Relaxed structures: GaP/In0.25Al0.3125Ga0.4375As0.0625P0.9375 on GaP(001)

Each layer is strained to the substrate's lattice, and an alloy is one quasirandom cell.

Bulk In0.25Al0.3125Ga0.4375As0.0625P0.9375, strained in its (001) plane (5 Al, 1 As, 7 Ga, 4 In and 15 P atoms), relaxed in r2SCAN+rVV10:
32
Lattice="7.6863 0 0 0 7.6863 0 0 0 11.3874" pbc="T T T"
Ga 3.864 3.869 0.675
Al 7.667 3.859 0.68
In 3.866 7.67 0.68
In 7.659 7.67 0.686
P 1.915 3.946 2.007
P 5.773 3.856 2.104
P 1.923 7.577 2.219
P 5.758 0.002 2.312
In 1.936 1.979 3.546
Ga 5.744 1.982 3.557
Ga 1.907 5.701 3.581
Ga 5.777 5.717 3.588
P 3.84 5.659 4.92
P 3.933 2.031 5.007
P 0.001 5.746 5.003
As 7.594 1.919 5.101
Ga 3.862 3.868 6.42
In 3.857 7.666 6.424
Ga 7.676 3.899 6.457
Al 7.675 7.614 6.477
P 1.935 3.851 7.79
P 5.759 3.861 7.812
P 1.84 7.679 7.928
P 5.848 7.669 7.947
Al 1.91 1.97 9.227
Al 5.777 1.967 9.231
Al 1.916 5.718 9.231
Ga 5.769 5.716 9.233
P 3.845 2.019 10.592
P 7.685 2.028 10.608
P 3.854 5.674 10.57
P 7.675 5.657 10.584

A superlattice of the two layers (6 Al, 2 As, 35 Ga, 7 In and 46 P atoms), relaxed in r2SCAN:
96
Lattice="7.6863 0 0 0 7.6863 0 0 0 33.3876" pbc="T T T"
Ga 3.865 3.865 0.698
Ga 7.673 3.906 0.737
Ga 7.673 7.616 0.684
Ga 3.863 7.662 0.654
P 1.934 3.856 2.045
P 1.932 7.671 2.013
P 5.76 7.652 2.05
P 5.759 3.873 2.083
Ga 1.923 1.915 3.375
Ga 5.767 1.913 3.384
Ga 1.935 5.77 3.404
Ga 5.755 5.77 3.444
P 0.004 1.918 4.74
P 3.842 1.917 4.742
P 0.011 5.767 4.761
P 3.835 5.767 4.781
Ga 0.004 0.004 6.105
Ga 3.841 0.008 6.114
Ga 0.004 3.838 6.105
Ga 3.841 3.834 6.114
P 1.92 0.003 7.462
P 5.768 0.002 7.457
P 1.92 3.839 7.47
P 5.767 3.84 7.466
Ga 1.919 1.915 8.818
Ga 5.767 1.915 8.819
Ga 1.92 5.771 8.817
Ga 5.766 5.771 8.817
P 0.002 1.909 10.173
P 3.84 1.911 10.167
P 0.001 5.776 10.177
P 3.841 5.776 10.172
Ga 3.838 0.004 11.546
Ga 0.002 3.838 11.504
Ga 3.838 3.839 11.501
Ga 0.002 0.004 11.554
P 5.762 3.832 12.837
P 1.924 0.005 12.925
P 5.759 0.012 12.907
P 1.921 3.84 12.855
Ga 5.758 1.955 14.249
Ga 1.92 5.734 14.242
Ga 5.761 5.734 14.198
Ga 1.924 1.955 14.258
P 3.846 2.013 15.62
P 7.68 2.009 15.603
P 3.864 5.676 15.56
P 7.66 5.68 15.559
Al 7.663 3.866 17.028
Ga 3.866 3.876 17.051
In 3.869 7.659 17.069
In 7.654 7.669 17.073
P 1.907 3.949 18.362
P 5.779 3.86 18.467
P 1.921 7.571 18.592
P 5.758 -0.001 18.694
In 1.93 1.982 19.901
Ga 5.744 1.986 19.921
Ga 1.902 5.695 19.945
Ga 5.778 5.714 19.957
P 3.837 5.655 21.279
P 3.929 2.035 21.362
P 0.002 5.744 21.366
As 7.595 1.92 21.459
Ga 3.862 3.867 22.776
Ga 7.678 3.897 22.812
Al 7.676 7.615 22.83
In 3.855 7.667 22.774
P 1.933 3.851 24.138
P 5.761 3.858 24.158
P 1.838 7.68 24.278
P 5.849 7.669 24.293
Al 1.906 1.972 25.569
Al 5.78 1.968 25.572
Al 1.912 5.716 25.573
Ga 5.773 5.714 25.573
P 3.845 2.023 26.918
P 7.674 5.649 26.929
P 3.854 5.672 26.895
P 7.685 2.039 26.951
Ga 3.864 3.871 28.383
Al 7.666 3.86 28.424
In 3.867 7.671 28.38
In 7.66 7.674 28.395
P 1.934 3.948 29.73
P 5.75 3.853 29.828
P 1.928 7.579 29.913
P 5.754 0.002 30.006
In 1.965 1.968 31.249
Ga 5.718 1.967 31.264
Ga 1.929 5.717 31.287
Ga 5.757 5.73 31.29
P 0 5.732 32.656
P 3.844 5.738 32.665
P 3.934 1.943 32.76
As 7.598 1.945 32.752
